Relaxed structures: AgBiSBr2

One point defect at a time was put into AgBiSBr2: Ag vacancy; Bi-on-Ag antisite. The perfect cell has 30 atoms. Its lattice was held, and the atoms relaxed.

A neutral Ag vacancy in AgBiSBr2 (Cmcm), 30-atom cell, spin-polarized, relaxed in r2SCAN+D3(BJ):
{"group": "C2/m", "cell": {"a": 13.989, "b": 12.151, "c": 9.128, "beta": 90.0}, "sites": [["Ag", "2c", 0, 0, 0.5], ["Ag", "4g", 0, 0.3274, 0], ["Ag", "4h", 0, 0.3296, 0.5], ["Bi", "4i", 0.203, 0.5, 0.2497], ["Bi", "8j", 0.1968, 0.1619, 0.2436], ["Br", "4i", 0.147, 0.5, 0.9377], ["Br", "4i", 0.1473, 0.5, 0.5588], ["Br", "8j", 0.1483, 0.1639, 0.9384], ["Br", "8j", 0.1501, 0.1678, 0.5641], ["S", "4i", 0.0728, 0, 0.2493], ["S", "8j", 0.0758, 0.3328, 0.2494]]}

A neutral Ag vacancy in AgBiSBr2 (Cmcm), 30-atom cell, spin-polarized, relaxed in rVV10:
{"group": "C2/m", "cell": {"a": 14.117, "b": 12.391, "c": 9.227, "beta": 90.0}, "sites": [["Ag", "2c", 0, 0, 0.5], ["Ag", "4g", 0, 0.3273, 0], ["Ag", "4h", 0, 0.331, 0.5], ["Bi", "4i", 0.2059, 0.5, 0.2481], ["Bi", "8j", 0.1986, 0.1617, 0.2447], ["Br", "4i", 0.1469, 0.5, 0.9353], ["Br", "4i", 0.1481, 0.5, 0.5607], ["Br", "8j", 0.1481, 0.1627, 0.9366], ["Br", "8j", 0.1505, 0.1683, 0.5662], ["S", "4i", 0.0728, 0, 0.2493], ["S", "8j", 0.0766, 0.3328, 0.2492]]}

A neutral Bi-on-Ag antisite in AgBiSBr2 (Cmcm), 30-atom cell, spin-polarized, relaxed in r2SCAN+D3(BJ):
{"group": "C2/m", "cell": {"a": 13.989, "b": 12.151, "c": 9.128, "beta": 90.0}, "sites": [["Ag", "2c", 0, 0, 0.5], ["Ag", "4g", 0, 0.3312, 0], ["Ag", "4h", 0, 0.3296, 0.5], ["Bi", "2a", 0, 0, 0], ["Bi", "4i", 0.1938, 0.5, 0.248], ["Bi", "8j", 0.2088, 0.1719, 0.2596], ["Br", "4i", 0.1454, 0.5, 0.9347], ["Br", "4i", 0.1482, 0.5, 0.5608], ["Br", "8j", 0.153, 0.1668, 0.5707], ["Br", "8j", 0.156, 0.1668, 0.9415], ["S", "4i", 0.0872, 0, 0.266], ["S", "8j", 0.0765, 0.3291, 0.2513]]}

A neutral Bi-on-Ag antisite in AgBiSBr2 (Cmcm), 30-atom cell, spin-polarized, relaxed in rVV10:
{"group": "C2/m", "cell": {"a": 14.117, "b": 12.391, "c": 9.227, "beta": 90.0}, "sites": [["Ag", "2c", 0, 0, 0.5], ["Ag", "4g", 0, 0.3346, 0], ["Ag", "4h", 0, 0.3311, 0.5], ["Bi", "2a", 0, 0, 0], ["Bi", "4i", 0.1973, 0.5, 0.2489], ["Bi", "8j", 0.2103, 0.1717, 0.2597], ["Br", "4i", 0.1479, 0.5, 0.9325], ["Br", "4i", 0.1497, 0.5, 0.563], ["Br", "8j", 0.1522, 0.1674, 0.5734], ["Br", "8j", 0.1542, 0.1673, 0.9405], ["S", "4i", 0.0874, 0, 0.2672], ["S", "8j", 0.0772, 0.3308, 0.2514]]}
